Relaxed surfaces of SrNiO2 (P212121)

Miller indices refer to the conventional cell with roughly a = 5.0 Å, b = 5.0 Å, c = 9.2 Å. A slab's termination, or an adsorbate's site, needn't be the most stable one. Unless it was free, the lattice is the bulk crystal's, which may come from another functional.

A (110) slab (16 Ni, 32 O and 16 Sr atoms), relaxed in r2SCAN:
64
Lattice="7.0472 0 0 0 9.2324 0 0 0 28.7772" pbc="T T F"
Ni 4.035 4.676 7.775
O 5.723 5.069 7.826
O 2.378 3.755 7.856
O 1.573 9.097 8.002
Sr 0.009 3.251 8.221
Sr 3.263 1.506 8.255
Ni 0.048 0.236 8.704
O 3.287 5.874 8.833
O 5.601 1.284 9.128
Ni 2.319 4.534 9.564
Sr 2.062 7.617 9.91
Sr 5.446 6.175 10.029
O 6.674 8.534 10.2
O 1.316 3.167 10.331
Ni 4.933 9.208 10.307
O 3.268 0.737 10.531
O 5.863 3.831 11.328
Ni 0.546 4.559 11.297
O 2.25 5.29 11.283
O 4.223 7.883 11.402
Sr 0.021 1.531 11.591
Sr 3.454 3.021 11.771
Ni 3.184 9.203 12.215
O 6.806 5.943 12.255
O 2.127 1.298 12.977
Ni 5.834 4.565 13.035
Sr 1.855 6.127 13.65
Sr 5.472 7.56 13.566
O 4.872 3.18 13.824
O 3.088 8.429 13.909
Ni 1.352 9.153 13.95
O 6.69 0.653 13.994
Ni 4.101 4.537 14.827
O 5.81 5.269 14.783
O 2.365 3.813 14.868
O 0.581 7.796 14.953
Sr 3.598 1.511 15.127
Sr 7.028 2.943 15.211
Ni 6.666 9.181 15.742
O 3.326 5.915 15.8
O 5.694 1.327 16.523
Ni 2.269 4.587 16.562
Sr 1.999 7.637 17.006
Sr 5.432 6.147 17.186
O 1.23 3.267 17.375
O 6.637 8.447 17.449
O 3.203 0.673 17.494
Ni 4.908 9.175 17.48
O 2.185 5.353 18.246
O 4.137 7.783 18.446
Ni 0.52 4.592 18.47
O 5.826 3.918 18.577
Sr 0.007 1.559 18.748
Sr 3.391 3.001 18.867
Ni 3.134 9.15 19.213
O 6.899 5.901 19.649
O 2.166 1.258 19.945
Ni 5.405 4.852 20.074
Sr 2.19 6.122 20.522
Sr 5.444 7.867 20.556
O 3.88 4.481 20.776
O 3.075 8.371 20.921
Ni 1.418 0.06 21.003
O 6.778 0.453 20.951

A (011) slab (12 Ni, 24 O and 12 Sr atoms), relaxed in r2SCAN:
48
Lattice="4.9648 0 0 0 10.5 0 0 0 27.2859" pbc="T T F"
O 1.727 7.048 7.898
Sr 1.358 9.476 7.884
Sr 1.341 4.501 8.099
O 4.249 8.186 8.514
O 3.135 0.552 8.573
O 3.173 3.106 8.663
Ni 4.4 1.784 9.145
Ni 1.931 1.785 9.19
Ni 2.993 7.021 9.247
Ni 0.491 7.024 9.286
O 0.683 0.502 9.699
O 0.661 2.993 9.906
O 1.759 5.85 10.059
Sr 3.835 9.57 10.615
O 4.229 6.97 10.682
Sr 3.677 4.418 10.813
Sr 1.175 1.533 12.059
O 1.804 9.494 12.245
Sr 1.329 6.887 12.307
O 4.287 0.067 12.869
O 3.174 2.972 12.918
O 3.184 5.455 13.147
Ni 1.945 4.169 13.631
Ni 0.556 9.426 13.648
Ni 3.038 9.412 13.638
Ni 4.427 4.169 13.655
O 0.702 2.882 14.139
O 0.691 5.366 14.368
O 1.805 8.27 14.417
Sr 3.811 1.45 14.979
O 4.286 9.344 15.041
Sr 3.657 6.804 15.227
Sr 1.195 3.92 16.472
O 1.747 1.368 16.604
Sr 1.352 9.268 16.671
O 4.241 2.487 17.227
O 3.143 5.344 17.379
O 3.166 7.836 17.587
Ni 0.511 1.317 18.039
Ni 2.974 1.313 18
Ni 1.918 6.554 18.141
Ni 4.413 6.552 18.095
O 0.691 5.231 18.623
O 0.652 7.785 18.713
O 1.767 0.152 18.772
Sr 3.824 3.837 19.187
O 4.209 1.29 19.388
Sr 3.84 9.362 19.401

A (111) slab (16 Ni, 32 O and 16 Sr atoms), relaxed in r2SCAN with the first 25 atoms held:
64
Lattice="7.0472 0 0 -3.5494 9.8819 0 0 0 28.4114" pbc="T T F"
Ni 3.098 5.309 12.21
Sr 0.025 7.018 12.186
Sr 1.879 1.985 12.429
O -1.178 9.294 12.707
Sr 3.458 8.324 12.782
Ni 4.112 0.088 12.923
Sr 5.493 3.355 12.854
O 5.827 0.767 13.151
O 2.111 6.319 13.414
O 3.082 4.029 13.557
Ni 1.341 4.677 13.845
O -0.374 5.335 14.128
O 3.342 1.025 14.339
O 0.583 3.041 14.284
Ni -1.195 9.352 14.564
O -2.178 7.785 14.798
Ni -0.399 4.053 15.502
Sr 3.575 5.762 15.478
Sr 5.428 0.729 15.721
O 2.371 8.038 15.999
Sr 1.995 2.099 16.146
Sr -0.04 7.067 16.074
Ni -2.935 8.713 16.215
O -1.221 9.393 16.443
O -1.387 5.063 16.706
O 3.335 3.412 7.864
Ni 2.387 1.981 8.14
O 1.371 0.399 8.291
O 1.485 6.869 8.252
Sr 3.377 8.292 8.857
Sr 5.34 3.194 9.12
Ni -0.018 6.769 9.078
O 5.833 0.635 9.423
Sr 2.069 4.73 9.411
Ni 0.54 1.317 9.65
Sr -0.163 9.638 9.646
O 2.236 2.011 9.931
O -1.481 7.564 9.941
O -0.448 5.321 10.091
Ni 4.865 5.936 10.467
O 3.205 6.615 10.875
O 4.111 4.311 10.98
O -0.256 2.278 11.05
Ni 5.836 0.713 11.28
O 1.327 9.015 11.541
O -0.413 2.769 16.821
Ni 4.9 3.418 17.127
O 3.202 4.107 17.433
O 4.141 1.771 17.531
O 3.323 9.636 17.659
Ni 2.339 8.088 17.865
O 1.381 6.511 18.106
Ni 3.148 2.76 18.75
Sr 0.063 4.404 18.824
Sr -1.66 9.298 18.903
Sr 3.534 5.801 19.408
O -1.145 6.844 19.448
Ni 0.582 7.312 19.496
Sr 5.357 0.85 19.56
O 2.264 8.098 19.723
O 2.992 1.359 19.993
O 2.24 3.77 19.965
Ni 1.381 2.257 20.392
O -0.323 2.544 20.419

A (001) slab (8 Ni, 16 O and 8 Sr atoms), relaxed in r2SCAN:
32
Lattice="5.0013 0 0 0 4.9648 0 0 0 32.4327" pbc="T T F"
O 1.175 0.752 7.882
Sr 3.771 1.053 7.928
O 4.953 3.209 8.62
Ni 1.245 4.459 9.243
Ni 1.245 1.99 9.271
O 2.463 0.718 9.987
O 1.394 3.225 10.652
Sr 3.863 3.669 10.915
Sr 1.359 1.31 12.292
O 3.898 1.779 12.534
O 4.948 4.275 13.208
Ni 3.743 0.536 13.915
Ni 3.733 3.018 13.908
O 2.531 1.791 14.615
O 3.577 4.263 15.286
Sr 1.117 3.787 15.5
Sr 3.617 1.178 16.933
O 1.076 0.702 17.146
O 0.031 3.174 17.818
Ni 1.232 1.947 18.524
Ni 1.242 4.429 18.518
O 2.447 0.69 19.225
O 1.398 3.186 19.899
Sr 3.86 3.654 20.14
Sr 1.362 1.296 21.518
O 3.894 1.74 21.78
O 4.964 4.246 22.445
Ni 3.745 0.506 23.19
Ni 3.746 2.975 23.162
O 2.452 1.756 23.813
Sr 1.271 3.912 24.504
O 3.675 4.213 24.55
